Relaxed point defects in MgCdGe2As4 (I-4)

Each is one defect in a periodic cell, named by the atoms that it adds and removes. Nearby atoms may have rearranged, and its site needn't be the most stable one. Unless it was free, the lattice is the bulk crystal's, which may come from another functional.

One interstitial Cl atom (As24Cd6ClGe12Mg6, charge -1), loosely relaxed in r2SCAN+rVV10:
49
Lattice="2.9747 -8.9241 -5.571 2.9747 8.9241 -5.571 8.9241 -2.9747 5.571" pbc="T T T"
Cd 5.904 -3.072 -8.413
Ge 8.872 -0.171 -8.314
Cd 5.931 2.85 -8.344
As 4.426 1.175 -6.96
As 4.523 -4.727 -6.923
As 7.395 -1.535 -6.911
As 9.869 0.998 -6.329
Mg 3.065 -3.033 -5.652
Ge 5.962 -0.096 -5.577
Ge 5.876 5.82 -5.59
Ge 6.015 -5.998 -5.465
Mg 9.003 -3.101 -5.545
Mg 8.782 3.148 -5.363
As 13.497 -4.353 -4.34
As 4.641 -7.526 -4.159
As 10.666 -1.616 -4.203
As 4.568 -1.511 -4.175
As 7.242 1.457 -4.166
As 4.573 4.322 -4.211
As 7.307 -4.448 -4.053
Cl 8.381 -7.984 -3.413
Ge 11.962 -3.161 -2.884
Cd 8.97 -0.075 -2.865
Ge 5.923 -2.936 -2.766
Cd 3.012 -0.001 -2.694
Ge 5.929 2.929 -2.747
Cd 8.166 -5.832 -1.974
As 10.433 -10.193 -1.564
As 10.585 1.588 -1.572
As 10.422 -4.453 -1.441
As 4.45 -4.347 -1.417
As 1.468 -1.718 -1.408
As 7.531 4.28 -1.445
As 7.458 -1.633 -1.328
As 4.539 1.607 -1.286
Ge 9.274 3.038 -0.19
Ge 9.051 -2.975 -0.05
Mg 11.927 -0.078 -0.097
Ge 8.966 -8.983 -0.026
Mg 6.232 0.198 0.087
As 4.224 -1.509 1.169
As 10.376 -7.493 1.279
As 7.689 -4.443 1.333
As 7.943 1.813 1.321
As 10.354 -1.493 1.371
Ge 9.044 -5.995 2.629
Cd 5.888 -2.915 2.634
Ge 9.003 0.084 2.638
Mg 9.028 -2.822 5.365

One interstitial Cl atom (As24Cd6ClGe12Mg6, charge +1), relaxed in r2SCAN+rVV10:
49
Lattice="2.9747 -8.9241 -5.571 2.9747 8.9241 -5.571 8.9241 -2.9747 5.571" pbc="T T T"
Mg 5.907 0.018 -11.063
Cd 5.898 -2.981 -8.37
As 7.485 -1.368 -6.968
As 4.544 1.246 -7.02
As 4.428 -4.634 -6.917
Mg 3.558 3.437 -6.235
Ge 5.961 -5.931 -5.556
Mg 8.908 -2.984 -5.552
Ge 5.994 -0.042 -5.605
Mg 8.822 2.966 -5.627
Ge 11.772 0.035 -5.443
As 4.65 -1.559 -4.27
As 4.651 -7.459 -4.214
As 7.307 -4.456 -4.161
As 13.183 -4.434 -4.17
As 7.247 1.513 -4.228
As 4.658 4.554 -4.226
As 10.48 -1.516 -4.113
Ge 5.965 -8.908 -2.77
Cd 3.07 -5.943 -2.816
Ge 5.969 -2.965 -2.796
Ge 11.861 -2.978 -2.758
Cd 3.216 -0.034 -2.751
Cd 8.9 0.076 -2.784
Ge 5.96 3.026 -2.84
Cd 8.956 -5.954 -2.748
Cd 8.88 5.993 -2.73
As 10.42 1.849 -1.537
As 4.456 -4.22 -1.365
As 7.386 -1.573 -1.384
As 1.486 -1.505 -1.374
As 4.522 1.732 -1.38
As 7.393 4.316 -1.354
As 7.396 -7.562 -1.337
As 10.417 -4.289 -1.295
As 10.291 -10.248 -1.178
Mg 11.85 -6.003 0.036
Ge 8.75 -3.042 -0.041
Ge 3.009 -2.843 0.019
Mg 5.957 0.081 -0.007
Ge 8.925 2.995 0.003
Cl 10.458 -0.217 0.392
As 7.437 -4.481 1.341
As 4.364 -1.375 1.384
As 7.608 1.462 1.399
As 10.202 -7.406 1.467
As 9.902 -1.871 1.801
Ge 8.938 -5.754 2.711
Ge 8.743 -0.005 2.993

One interstitial Cl atom (As24Cd6ClGe12Mg6, atomic moments summing to 0.5 μB), loosely relaxed in r2SCAN+rVV10:
49
Lattice="2.9747 -8.9241 -5.571 2.9747 8.9241 -5.571 8.9241 -2.9747 5.571" pbc="T T T"
Cd 5.819 -3.054 -8.406
Ge 8.898 -0.143 -8.311
Cd 5.94 2.916 -8.338
As 4.409 1.268 -6.959
As 7.378 -1.466 -6.949
As 4.6 -4.801 -6.795
Mg 3.034 -3.084 -5.665
Mg 8.932 -3.017 -5.571
Ge 5.916 -0.064 -5.605
Ge 5.846 5.846 -5.577
Ge 11.935 -0.058 -5.547
Mg 8.816 3.001 -5.485
Ge 6.093 -6.071 -5.431
As 13.371 -4.293 -4.338
As 4.578 -1.562 -4.232
As 10.583 -1.558 -4.204
As 7.202 1.467 -4.212
As 4.517 4.359 -4.213
As 4.684 -7.502 -4.097
As 7.334 -4.449 -4.122
Cl 9.163 -7.901 -3.933
As 11.66 -6.703 -3.426
Cd 8.912 -0.014 -2.876
Ge 5.915 -2.995 -2.802
Ge 11.914 -3.045 -2.846
Cd 2.913 -0.088 -2.845
Ge 5.876 2.919 -2.805
Cd 8.901 5.914 -2.832
Cd 8.512 -5.869 -2.317
As 4.414 1.574 -1.457
As 10.434 1.607 -1.46
As 10.415 -10.289 -1.416
As 10.451 -4.375 -1.371
As 4.451 -4.329 -1.373
As 1.433 -1.704 -1.391
As 7.453 -1.68 -1.42
As 7.382 4.262 -1.412
As 7.201 -7.765 -1.104
Mg 5.725 -0.214 -0.235
Mg 11.856 -0.052 -0.064
Mg 0.152 0.13 -0.094
Ge 9.047 3.054 -0.1
Ge 8.944 -2.997 -0.025
As 10.306 -7.453 1.348
As 7.601 -4.503 1.331
As 4.213 -1.597 1.323
As 10.26 -1.502 1.337
Ge 8.931 -5.993 2.714
Ge 9.052 -0.071 2.861
